Relaxed structures: P-4m2 AlInAs2(100) [zincblende (110)] on P3121 GeO2(10-11)

4 cells of AlInAs2(100) on 3 of GeO2(10-11), with [011] along [2-1-1-3]; the film is strained by +4.5% and +2.5% in the plane and −2.0% along its normal. The learned potential PET-MAD placed the film on the substrate, for up to three pairs of terminations. DFT then relaxed up to 6 Å on each side of the interface, with the rest of the substrate held and the rest of the film rigid, and the same atoms of each slab alone.

The strained slab of P-4m2 AlInAs2(100) [zincblende (110)] alone (24 Al, 48 As and 24 In atoms), relaxed in r2SCAN+rVV10:
96
Lattice="2.4638 7.081 0 -12.3187 7.081 0 0 0 35.84" pbc="T T F"
As -0.283 0.875 6.552
As -2.747 4.416 6.552
As -5.211 7.956 6.552
As -7.674 11.496 6.551
Al -0.651 3.253 7.278
Al -10.506 6.793 7.278
Al -3.115 6.794 7.278
Al -5.579 10.334 7.278
In -3.997 3.49 8.712
In -6.46 7.031 8.712
In 0.931 7.031 8.712
In -8.924 10.571 8.712
As -6.522 4.346 8.856
As 0.869 4.346 8.856
As -8.986 7.886 8.856
As -1.594 7.886 8.856
As -0.208 0.92 10.826
As -2.672 4.46 10.826
As -5.136 8.001 10.826
As -7.6 11.541 10.826
Al -0.325 3.484 10.876
Al -10.18 7.024 10.876
Al -2.789 7.024 10.876
Al -5.253 10.565 10.876
In -4.017 3.476 12.886
As -6.551 4.327 12.887
As 0.84 4.327 12.887
In -6.481 7.016 12.886
In 0.911 7.016 12.886
As -9.015 7.868 12.887
As -1.623 7.868 12.887
In -8.944 10.557 12.886
As -0.183 0.933 14.916
Al -0.319 3.486 14.917
As -2.646 4.473 14.916
Al -10.174 7.026 14.917
Al -2.783 7.026 14.917
As -5.11 8.014 14.916
Al -5.247 10.567 14.917
As -7.574 11.555 14.916
In -4.017 3.476 16.945
As -6.551 4.327 16.946
As 0.84 4.327 16.946
In -6.481 7.016 16.945
In 0.911 7.016 16.945
As -9.015 7.868 16.946
As -1.623 7.868 16.946
In -8.944 10.557 16.945
As -0.183 0.933 18.974
Al -0.319 3.486 18.976
As -2.646 4.473 18.974
Al -10.174 7.026 18.976
Al -2.783 7.026 18.976
As -5.11 8.014 18.974
Al -5.247 10.567 18.976
As -7.574 11.555 18.974
In -4.017 3.476 21.003
As -6.551 4.327 21.004
As 0.84 4.327 21.004
In -6.481 7.016 21.003
In 0.911 7.016 21.003
As -9.015 7.868 21.004
As -1.623 7.868 21.004
In -8.944 10.557 21.003
As -0.183 0.933 23.033
Al -0.319 3.486 23.034
As -2.646 4.473 23.033
Al -10.174 7.026 23.034
Al -2.783 7.026 23.034
As -5.11 8.014 23.033
Al -5.247 10.567 23.034
As -7.574 11.555 23.033
In -4.02 3.462 25.039
In -6.484 7.002 25.039
In 0.908 7.002 25.039
In -8.947 10.543 25.039
As -6.569 4.301 25.07
As 0.822 4.301 25.07
As -9.033 7.842 25.07
As -1.642 7.842 25.07
As -0.181 0.928 27.116
As -2.645 4.469 27.116
As -5.109 8.009 27.116
As -7.572 11.55 27.116
Al -0.321 3.475 27.152
Al -10.176 7.016 27.152
Al -2.785 7.016 27.152
Al -5.248 10.556 27.152
In -4.363 3.211 28.631
In -6.827 6.752 28.631
In 0.564 6.752 28.631
In -9.291 10.292 28.631
As -6.69 4.214 29.263
As 0.701 4.214 29.263
As -9.153 7.754 29.263
As -1.762 7.754 29.263

The interface (24 Al, 48 As, 54 Ge, 24 In and 108 O atoms), relaxed in r2SCAN+rVV10:
258
Lattice="2.4638 7.081 0 -12.3187 7.081 0 0 0 57.6" pbc="T T F"
O -10.795 9.008 6.947
O -5.867 9.008 6.947
O -0.94 9.008 6.947
O -5.373 4.033 7.656
O -0.445 4.033 7.656
O -7.836 11.114 7.656
Ge -4.323 2.662 8.098
Ge 0.605 2.662 8.098
Ge -6.786 9.743 8.098
O -7.535 5.785 8.243
O -2.608 5.785 8.243
O -9.999 12.866 8.243
Ge -5.93 5.257 8.694
Ge -1.002 5.257 8.694
Ge -8.393 12.338 8.694
O -10.034 6.808 8.792
O -5.106 6.808 8.792
O -0.179 6.808 8.792
Ge -8.363 7.062 9.046
Ge -3.435 7.062 9.046
Ge 1.492 7.062 9.046
O -0.537 1.62 9.103
O -7.928 8.701 9.103
O -3 8.701 9.103
O -3.525 3.348 9.583
O -10.916 10.428 9.583
O -5.989 10.429 9.583
O -5.96 4.797 10.404
O -1.032 4.797 10.404
O -8.424 11.878 10.404
O -8.052 6.716 11
O -3.124 6.716 11
O 1.804 6.716 11
Ge -3.772 2.746 11.176
Ge -11.163 9.827 11.176
Ge -6.235 9.827 11.176
O -10.315 8.299 11.476
O -5.387 8.299 11.476
O -0.46 8.299 11.476
Ge -7.048 5.279 11.638
Ge -2.12 5.279 11.638
Ge -9.512 12.361 11.638
O -0.425 2.464 11.863
O -7.816 9.545 11.863
O -2.889 9.545 11.863
Ge -1.309 1 12.065
Ge -8.701 8.081 12.065
Ge -3.773 8.081 12.065
O -3.201 4.053 12.208
O -10.592 11.134 12.208
O -5.665 11.134 12.208
O -6.095 5.784 12.995
O -1.168 5.784 12.995
O -8.559 12.865 12.995
O -8.559 7.545 13.707
O -3.632 7.545 13.707
O 1.296 7.545 13.707
O -3.201 2.195 14.493
O -10.592 9.276 14.493
O -5.665 9.276 14.493
Ge -6.291 5.299 14.668
Ge -1.364 5.299 14.668
Ge -8.755 12.38 14.668
O -5.486 3.769 14.958
O -0.559 3.769 14.958
O -7.95 10.85 14.958
O -7.95 5.05 15.149
O -3.022 5.05 15.149
Ge -9.591 7.95 15.054
Ge -4.664 7.95 15.054
Ge 0.264 7.95 15.054
O -10.414 12.131 15.149
Ge -3.827 3.521 15.439
Ge 1.1 3.521 15.439
Ge -6.291 10.602 15.439
O -10.592 6.625 15.614
O -5.665 6.625 15.614
O -0.737 6.625 15.614
O -1.168 1.275 16.401
O -8.559 8.356 16.401
O -3.632 8.356 16.401
O -3.632 3.035 17.112
O -11.023 10.116 17.112
O -6.095 10.116 17.112
O -5.665 4.766 17.899
O -0.737 4.766 17.899
O -8.129 11.847 17.899
Ge -1.364 0.789 18.074
Ge -8.755 7.87 18.074
Ge -3.827 7.871 18.074
O -7.95 6.341 18.363
O -3.022 6.341 18.363
O 1.905 6.341 18.363
Ge -4.664 3.441 18.459
Ge 0.264 3.441 18.459
Ge -7.128 10.522 18.459
O -10.414 7.622 18.555
O -5.486 7.622 18.555
O -0.559 7.622 18.555
Ge -6.291 6.092 18.844
Ge -1.364 6.092 18.844
Ge -8.755 13.173 18.844
O -0.737 2.115 19.019
O -8.129 9.196 19.019
O -3.201 9.196 19.019
O -3.632 3.846 19.806
O 1.296 3.846 19.806
O -6.095 10.927 19.806
O -6.095 5.607 20.517
O -1.168 5.607 20.517
O -8.559 12.688 20.517
O -8.202 7.349 21.321
O -3.091 7.298 21.388
Ge -3.842 3.324 21.475
Ge 1.119 3.445 21.495
O 1.778 7.415 21.473
Ge -6.237 10.434 21.473
O -5.46 8.889 21.712
Ge -7.144 6.047 21.832
O -2.985 1.846 21.883
O -0.553 3.211 21.905
Ge -2.161 5.913 21.926
O -10.413 9.004 21.866
O -3.033 10.133 21.925
O -7.909 10.222 21.92
Ge -9.518 13.152 21.905
Ge -8.738 8.725 22.245
Ge -3.826 8.608 22.267
Ge -1.313 1.7 22.373
O -3.252 4.649 22.425
O -8.071 4.681 22.395
O -10.518 11.822 22.445
O -6.03 6.538 23.07
O -10.859 6.466 23.198
O -1.114 6.022 23.326
O -3.697 8.15 23.939
O -8.473 8.327 23.932
O -1 1.508 24.064
Ge -6.188 5.971 24.708
O -5.819 9.9 24.739
O -5.187 4.548 24.912
Ge -8.541 13.179 24.89
O -7.873 5.685 25.002
Ge -1.276 6.069 25.065
O -10.357 10.149 25.088
Ge -4.726 8.625 25.284
Ge -9.281 8.789 25.38
O -7.856 11.663 25.384
O -10.216 13.042 25.391
O -0.749 7.663 25.45
Ge -1.876 1.719 25.586
O -2.805 3.217 25.558
O -5.635 7.207 25.808
Ge -6.136 11.305 25.785
O -2.817 5.894 25.922
O -10.423 7.479 25.862
O -0.291 4.846 25.952
Ge -3.895 4.459 26.107
Ge 1.472 4.461 26.064
O -3.825 9.228 26.588
O -8.158 8.84 26.737
O -0.626 1.877 26.764
In -11.351 8.386 27.919
In -7.785 5.162 28.073
As -5.194 4.328 28.243
As -8.508 7.826 28.257
As -0.563 7.78 28.295
In -2.95 8.698 28.34
In -0.684 5.217 28.428
As -10.683 11.016 28.381
As -6.901 11.237 30.043
As -4.604 7.737 30.135
Al -6.944 8.704 30.081
As -2.1 3.998 30.24
Al -9.261 12.098 30.159
Al -4.271 5.238 30.276
As -12.079 7.494 30.252
Al -2.08 1.41 30.356
As -5.576 4.305 32.188
In -8.12 5.113 32.183
In -0.683 5.072 32.207
As -8.03 7.806 32.157
In -10.56 8.599 32.165
In -3.249 8.704 32.193
As -10.468 11.286 32.182
As -0.758 7.748 32.355
Al -1.947 1.549 34.232
As -2.083 4.101 34.23
Al -4.411 5.089 34.232
As -11.938 7.642 34.23
As -4.547 7.642 34.23
Al -6.875 8.63 34.232
As -7.011 11.182 34.23
Al -9.338 12.17 34.232
As -5.57 4.247 36.26
In -8.104 5.099 36.26
In -0.713 5.099 36.26
As -8.034 7.788 36.26
As -0.643 7.788 36.26
In -10.568 8.639 36.26
In -3.177 8.639 36.26
As -10.498 11.328 36.26
Al -1.947 1.549 38.29
As -2.083 4.101 38.289
Al -4.411 5.089 38.29
As -11.938 7.642 38.289
As -4.547 7.642 38.289
Al -6.875 8.63 38.29
As -7.011 11.182 38.289
Al -9.338 12.17 38.29
As -5.57 4.247 40.319
In -8.104 5.099 40.318
In -0.713 5.099 40.318
As -8.034 7.788 40.319
As -0.643 7.788 40.319
In -10.568 8.639 40.318
In -3.177 8.639 40.318
As -10.498 11.328 40.319
Al -1.947 1.549 42.349
As -2.083 4.101 42.348
Al -4.411 5.089 42.349
As -11.938 7.642 42.348
As -4.547 7.642 42.348
Al -6.875 8.63 42.349
As -7.011 11.182 42.348
Al -9.338 12.17 42.349
As -5.57 4.247 44.378
In -8.104 5.099 44.377
In -0.713 5.099 44.377
As -8.034 7.788 44.378
As -0.643 7.788 44.378
In -10.568 8.639 44.377
In -3.177 8.639 44.377
As -10.498 11.328 44.378
Al -1.936 1.556 46.387
As -2.063 4.111 46.428
Al -4.399 5.096 46.387
As -11.918 7.651 46.428
As -4.526 7.651 46.428
Al -6.863 8.636 46.387
As -6.99 11.192 46.428
Al -9.327 12.177 46.387
As -5.598 4.239 48.399
As -8.062 7.779 48.399
As -0.671 7.779 48.399
As -10.526 11.32 48.399
In -8.128 5.094 48.535
In -0.737 5.094 48.535
In -10.592 8.635 48.535
In -3.2 8.635 48.535
Al -1.631 1.769 49.994
Al -4.095 5.309 49.994
Al -6.559 8.85 49.994
Al -9.023 12.39 49.994
As -1.993 4.155 50.687
As -11.848 7.696 50.687
As -4.457 7.696 50.687
As -6.92 11.236 50.687

The strained slab of P-4m2 AlInAs2(100) [zincblende (110)] alone (24 Al, 48 As and 24 In atoms), relaxed in r2SCAN+rVV10:
96
Lattice="2.4638 7.081 0 -12.3187 7.081 0 0 0 35.84" pbc="T T F"
As -5.24 4.324 6.58
As -7.704 7.864 6.58
As -0.312 7.865 6.58
As -10.168 11.405 6.58
In -7.565 5.329 7.204
In -0.174 5.329 7.205
In -10.029 8.87 7.205
In -2.637 8.87 7.205
Al -1.763 1.516 8.695
As -1.894 4.068 8.715
Al -4.227 5.056 8.695
As -11.749 7.608 8.715
As -4.358 7.609 8.715
Al -6.69 8.597 8.695
As -6.821 11.149 8.716
Al -9.154 12.137 8.695
As -5.37 4.245 10.773
In -7.917 5.083 10.786
In -0.526 5.083 10.786
As -7.834 7.785 10.773
As -0.443 7.785 10.773
In -10.381 8.624 10.785
In -2.99 8.624 10.786
As -10.298 11.326 10.773
Al -1.762 1.53 12.809
As -1.899 4.083 12.807
Al -4.226 5.071 12.809
As -11.754 7.623 12.807
As -4.362 7.623 12.807
Al -6.69 8.611 12.809
As -6.826 11.164 12.807
Al -9.153 12.152 12.809
As -5.386 4.229 14.838
In -7.92 5.08 14.837
In -0.528 5.08 14.837
As -7.849 7.769 14.838
As -0.458 7.769 14.838
In -10.383 8.621 14.837
In -2.992 8.621 14.837
As -10.313 11.31 14.838
Al -1.762 1.53 16.867
As -1.899 4.083 16.866
Al -4.226 5.071 16.867
As -11.754 7.623 16.866
As -4.362 7.623 16.866
Al -6.69 8.611 16.867
As -6.826 11.164 16.866
Al -9.153 12.152 16.867
As -5.386 4.229 18.896
In -7.92 5.08 18.895
In -0.528 5.08 18.895
As -7.849 7.769 18.896
As -0.458 7.769 18.896
In -10.383 8.621 18.895
In -2.992 8.621 18.895
As -10.313 11.31 18.896
Al -1.762 1.53 20.926
As -1.899 4.083 20.925
Al -4.226 5.071 20.926
As -11.754 7.623 20.925
As -4.362 7.623 20.925
Al -6.69 8.611 20.926
As -6.826 11.164 20.925
Al -9.153 12.152 20.926
As -5.386 4.229 22.955
In -7.92 5.08 22.954
In -0.528 5.08 22.954
As -7.849 7.769 22.955
As -0.458 7.769 22.955
In -10.383 8.621 22.954
In -2.992 8.621 22.954
As -10.313 11.31 22.955
Al -1.751 1.537 24.964
As -1.878 4.092 25.005
Al -4.215 5.077 24.964
As -11.733 7.633 25.005
As -4.342 7.633 25.005
Al -6.678 8.618 24.964
As -6.805 11.173 25.005
Al -9.142 12.159 24.964
As -5.414 4.22 26.976
As -7.877 7.761 26.976
As -0.486 7.761 26.976
As -10.341 11.301 26.976
In -7.943 5.076 27.113
In -0.552 5.076 27.113
In -10.407 8.616 27.113
In -3.016 8.616 27.113
Al -1.447 1.75 28.571
Al -3.91 5.291 28.571
Al -6.374 8.831 28.571
Al -8.838 12.372 28.571
As -1.808 4.137 29.264
As -11.663 7.677 29.264
As -4.272 7.677 29.264
As -6.736 11.218 29.264
